Relaxed surfaces of Ti4SiN2 (P63/mmc)

Miller indices refer to the conventional cell with roughly a = 3.0 Å, c = 22.5 Å. A slab's termination, or an adsorbate's site, needn't be the most stable one. Unless it was free, the lattice is the bulk crystal's, which may come from another functional.

A (10-10) slab (12 N, 6 Si and 24 Ti atoms), relaxed in RPBE:
42
Lattice="3.0199 0 0 0 22.4723 0 0 0 26.0329" pbc="T T F"
Si 1.51 5.618 7.478
Ti 0 3.65 8.365
Ti 0 7.586 8.365
N 1.51 2.407 9.026
N 1.51 8.829 9.026
Ti 0 1.378 9.993
Si 0 5.618 10.011
Ti 0 9.858 9.993
Ti 1.51 3.636 10.91
Ti 1.51 7.6 10.91
Ti 1.51 12.414 10.969
Ti 1.51 21.295 10.969
N 0 13.624 11.606
N 0 20.085 11.606
N 0 2.44 11.767
N 0 8.796 11.767
Ti 1.51 14.762 12.522
Ti 1.51 18.946 12.522
Ti 1.51 1.189 12.563
Ti 1.51 10.047 12.563
Si 1.51 5.618 12.792
Si 0 16.854 13.241
Ti 0 3.526 13.511
Ti 0 7.71 13.511
Ti 0 12.425 13.47
Ti 0 21.283 13.47
N 1.51 13.676 14.265
N 1.51 20.032 14.265
N 1.51 2.388 14.427
N 1.51 8.849 14.427
Ti 0 1.178 15.064
Ti 0 10.059 15.064
Ti 0 14.872 15.123
Ti 0 18.837 15.123
Ti 1.51 12.614 16.04
Si 1.51 16.854 16.022
Ti 1.51 21.095 16.04
N 0 13.643 17.006
N 0 20.065 17.006
Ti 1.51 14.886 17.668
Ti 1.51 18.823 17.668
Si 0 16.854 18.554

A (10-10) slab with H added as an adsorbate (1 H, 24 N, 12 Si and 48 Ti atoms), relaxed in RPBE with the first 68 atoms held:
85
Lattice="6.0397 0 0 0 22.4723 0 0 0 26.0329" pbc="T T F"
Si 1.51 5.618 6.228
Si 4.53 5.618 6.228
Ti 0 3.65 7.115
Ti 3.02 3.65 7.115
Ti 0 7.586 7.115
Ti 3.02 7.586 7.115
N 1.51 2.407 7.776
N 4.53 2.407 7.776
N 1.51 8.829 7.776
N 4.53 8.829 7.776
Ti 0 1.378 8.743
Ti 3.02 1.378 8.743
Ti 0 9.858 8.743
Ti 3.02 9.858 8.743
Si 0 5.618 8.761
Si 3.02 5.618 8.761
Ti 1.51 3.636 9.66
Ti 4.53 3.636 9.66
Ti 1.51 7.6 9.66
Ti 4.53 7.6 9.66
Ti 1.51 12.414 9.719
Ti 4.53 12.414 9.719
Ti 1.51 21.295 9.719
Ti 4.53 21.295 9.719
N 0 13.624 10.356
N 3.02 13.624 10.356
N 0 20.085 10.356
N 3.02 20.085 10.356
N 0 2.44 10.517
N 3.02 2.44 10.517
N 0 8.796 10.517
N 3.02 8.796 10.517
Ti 1.51 1.189 11.313
Ti 4.53 1.189 11.313
Ti 1.51 10.047 11.313
Ti 4.53 10.047 11.313
Ti 1.51 14.762 11.272
Ti 4.53 14.762 11.272
Ti 1.51 18.946 11.272
Ti 4.53 18.946 11.272
Si 1.51 5.618 11.542
Si 4.53 5.618 11.542
Si 0 16.854 11.991
Si 3.02 16.854 11.991
Ti 0 12.425 12.22
Ti 3.02 12.425 12.22
Ti 0 21.283 12.22
Ti 3.02 21.283 12.22
Ti 0 3.526 12.261
Ti 3.02 3.526 12.261
Ti 0 7.71 12.261
Ti 3.02 7.71 12.261
N 1.51 13.676 13.015
N 4.53 13.676 13.015
N 1.51 20.032 13.015
N 4.53 20.032 13.015
N 1.51 2.388 13.177
N 4.53 2.388 13.177
N 1.51 8.849 13.177
N 4.53 8.849 13.177
Ti 0 1.178 13.814
Ti 3.02 1.178 13.814
Ti 0 10.059 13.814
Ti 3.02 10.059 13.814
Ti 0 14.872 13.873
Ti 3.02 14.872 13.873
Ti 0 18.837 13.873
Ti 3.02 18.837 13.873
Ti 1.51 12.564 14.777
Ti 4.53 12.615 14.776
Si 1.51 16.854 14.771
Si 4.53 16.853 14.78
Ti 1.51 21.094 14.792
Ti 4.53 21.094 14.792
H 1.51 10.65 15.032
N 0.003 13.631 15.736
N 3.017 13.631 15.736
N 0 20.065 15.759
N 3.02 20.065 15.759
Ti 1.51 14.87 16.402
Ti 4.53 14.876 16.415
Ti 1.51 18.822 16.419
Ti 4.53 18.822 16.421
Si 0.003 16.844 17.3
Si 3.016 16.844 17.3

A (10-10) slab (24 N, 12 Si and 48 Ti atoms), relaxed in RPBE with the first 68 atoms held:
84
Lattice="6.0397 0 0 0 22.4723 0 0 0 26.0329" pbc="T T F"
Si 1.51 5.618 6.228
Si 4.53 5.618 6.228
Ti 0 3.65 7.115
Ti 3.02 3.65 7.115
Ti 0 7.586 7.115
Ti 3.02 7.586 7.115
N 1.51 2.407 7.776
N 4.53 2.407 7.776
N 1.51 8.829 7.776
N 4.53 8.829 7.776
Ti 0 1.378 8.743
Ti 3.02 1.378 8.743
Ti 0 9.858 8.743
Ti 3.02 9.858 8.743
Si 0 5.618 8.761
Si 3.02 5.618 8.761
Ti 1.51 3.636 9.66
Ti 4.53 3.636 9.66
Ti 1.51 7.6 9.66
Ti 4.53 7.6 9.66
Ti 1.51 12.414 9.719
Ti 4.53 12.414 9.719
Ti 1.51 21.295 9.719
Ti 4.53 21.295 9.719
N 0 13.624 10.356
N 3.02 13.624 10.356
N 0 20.085 10.356
N 3.02 20.085 10.356
N 0 2.44 10.517
N 3.02 2.44 10.517
N 0 8.796 10.517
N 3.02 8.796 10.517
Ti 1.51 1.189 11.313
Ti 4.53 1.189 11.313
Ti 1.51 10.047 11.313
Ti 4.53 10.047 11.313
Ti 1.51 14.762 11.272
Ti 4.53 14.762 11.272
Ti 1.51 18.946 11.272
Ti 4.53 18.946 11.272
Si 1.51 5.618 11.542
Si 4.53 5.618 11.542
Si 0 16.854 11.991
Si 3.02 16.854 11.991
Ti 0 12.425 12.22
Ti 3.02 12.425 12.22
Ti 0 21.283 12.22
Ti 3.02 21.283 12.22
Ti 0 3.526 12.261
Ti 3.02 3.526 12.261
Ti 0 7.71 12.261
Ti 3.02 7.71 12.261
N 1.51 13.676 13.015
N 4.53 13.676 13.015
N 1.51 20.032 13.015
N 4.53 20.032 13.015
N 1.51 2.388 13.177
N 4.53 2.388 13.177
N 1.51 8.849 13.177
N 4.53 8.849 13.177
Ti 0 1.178 13.814
Ti 3.02 1.178 13.814
Ti 0 10.059 13.814
Ti 3.02 10.059 13.814
Ti 0 14.872 13.873
Ti 3.02 14.872 13.873
Ti 0 18.837 13.873
Ti 3.02 18.837 13.873
Ti 1.51 12.615 14.79
Ti 4.53 12.615 14.792
Si 1.51 16.854 14.778
Si 4.53 16.854 14.77
Ti 1.51 21.096 14.79
Ti 4.53 21.094 14.792
N 3.021 13.643 15.758
N 6.039 13.643 15.758
N 3.021 20.066 15.757
N 6.039 20.066 15.757
Ti 1.51 14.88 16.421
Ti 4.53 14.889 16.419
Ti 1.51 18.83 16.42
Ti 4.53 18.819 16.419
Si 0.014 16.854 17.31
Si 3.006 16.854 17.31
